Relaxed point defects in Y4Hf4N9 (Immm)

Each is one defect in a periodic cell, named by the atoms that it adds and removes. Nearby atoms may have rearranged, and its site needn't be the most stable one. Unless it was free, the lattice is the bulk crystal's, which may come from another functional.

One interstitial He atom (HeHf12N27Y12), relaxed in r2SCAN with the lattice free:
52
Lattice="-9.9087 0 0 4.9543 7.014 5.107 -4.9543 7.014 -5.107" pbc="T T T"
He -4.954 6.996 -5.081
Y -13.211 4.771 -3.419
Y -9.909 4.78 -3.423
Y -6.606 4.771 -3.419
Y -13.211 9.219 -3.419
Y -9.909 9.21 -3.423
Y -6.606 9.219 -3.419
N -9.909 6.995 -2.902
N -6.605 6.995 -2.901
N -3.304 6.995 -2.901
Hf -8.255 6.995 -1.619
Hf -4.954 6.995 -1.618
Hf -1.653 6.995 -1.619
N -8.256 4.738 -1.544
N -4.954 4.736 -1.542
N -1.653 4.738 -1.544
N -8.256 9.252 -1.544
N -4.954 9.254 -1.542
N -1.653 9.252 -1.544
N -6.607 2.554 0.026
N -3.302 2.554 0.026
N 0 2.569 0.026
Hf -6.605 4.64 0.026
Hf -3.304 4.64 0.026
Hf 0 4.645 0.026
N -6.607 6.995 0.026
N -3.302 6.995 0.026
N 0 6.996 0.026
Hf 0 9.346 0.026
Hf -6.605 9.351 0.026
Hf -3.304 9.351 0.026
N -6.607 11.437 0.026
N -3.302 11.437 0.026
N 0 11.422 0.026
N -8.256 4.738 1.596
N -4.954 4.736 1.594
N -1.653 4.738 1.596
N -8.256 9.252 1.596
N -4.954 9.254 1.594
N -1.653 9.252 1.596
Hf -8.255 6.995 1.671
Hf -4.954 6.995 1.67
Hf -1.653 6.995 1.671
N -6.605 6.995 2.952
N -3.304 6.995 2.952
N 0 6.995 2.954
Y -3.302 4.772 3.471
Y 0 4.781 3.475
Y 3.302 4.772 3.471
Y -3.302 9.219 3.471
Y 0 9.21 3.475
Y 3.302 9.219 3.471
